Relaxed structures: In0.0625Ga0.9375P/GaAs0.5625P0.4375 on GaAs(001)

Each layer is strained to the substrate's lattice, and an alloy is one quasirandom cell.

A superlattice of the two layers (As15Ga46In2P33), relaxed in r2SCAN:
96
Lattice="7.9917 0 0 0 7.9917 0 0 0 32.2818" pbc="T T T"
Ga 4.006 4.036 0.669
Ga 7.984 3.999 0.69
In 0.005 7.988 0.704
Ga 3.996 7.95 0.693
P 2.006 4.002 1.996
P 5.989 4.003 2.011
P 2.099 7.984 2.093
P 5.897 7.984 2.09
Ga 2.026 2.016 3.343
Ga 5.969 2.012 3.346
Ga 2.015 5.975 3.356
Ga 5.979 5.979 3.36
P 0.002 1.999 4.631
P 0.002 5.993 4.648
P 3.997 2.012 4.675
P 3.996 5.979 4.677
Ga 0.002 0.003 5.958
Ga 3.996 0 5.972
Ga 0.001 3.992 5.955
Ga 3.996 3.996 5.97
P 1.996 0.001 7.283
P 5.997 0.001 7.282
P 2.009 3.995 7.258
P 5.984 3.995 7.258
Ga 2.011 2.014 8.578
Ga 5.981 2.014 8.579
Ga 2.011 5.978 8.576
Ga 5.981 5.977 8.577
P 0.001 2.092 9.842
P 0.001 5.9 9.841
P 3.995 1.999 9.916
P 3.995 5.994 9.916
Ga 3.996 0.002 11.24
In 7.99 0 11.24
Ga 0.002 3.996 11.233
Ga 3.993 3.995 11.237
P 2.094 0.001 12.632
P 5.896 0.001 12.635
P 1.998 3.995 12.565
P 5.993 3.995 12.551
Ga 2.012 2.006 13.904
Ga 5.978 2.016 13.895
Ga 2.017 5.986 13.898
Ga 5.971 5.975 13.89
P 4 2.012 15.22
P 7.986 1.992 15.197
P 3.999 5.979 15.221
P 7.986 6 15.18
Ga 4.034 0.001 16.516
Ga 0.001 4.006 16.488
Ga 3.994 3.995 16.518
Ga 7.952 7.981 16.52
As 1.995 4.004 17.911
As 5.997 4.003 17.889
As 2.002 7.986 17.894
P 5.988 7.983 17.87
Ga 5.994 1.949 19.215
Ga 5.957 6.042 19.25
Ga 1.997 1.994 19.293
Ga 2.041 6 19.32
P 4.024 6.003 20.635
As 4.023 1.991 20.654
As 7.964 1.988 20.658
As 7.969 6.005 20.653
Ga 7.933 4 22.048
Ga 4.053 4.052 22
Ga 4.047 7.937 22.01
Ga 7.939 7.989 22.063
As 2.011 4.011 23.38
P 5.978 4.012 23.389
As 2.01 7.977 23.377
P 5.979 7.977 23.388
Ga 5.945 1.996 24.678
Ga 5.992 5.997 24.725
Ga 2.048 1.989 24.756
Ga 1.997 6.004 24.799
P 4.02 1.983 26.062
As 7.969 1.991 26.08
P 4.017 6.008 26.061
P 7.968 6.003 26.077
Ga 4.009 3.998 27.327
Ga 7.978 4.051 27.42
Ga 4.049 7.988 27.401
Ga 7.935 7.938 27.456
As 2.038 4.013 28.753
As 5.952 4.01 28.777
As 2.016 7.976 28.787
P 5.972 7.973 28.807
Ga 2.022 2.012 30.147
Ga 5.969 1.966 30.122
Ga 2.078 5.981 30.201
Ga 5.916 6.02 30.177
As 7.985 2.082 31.483
As 7.987 5.908 31.48
As 4.002 1.988 31.58
P 4.003 6.003 31.598
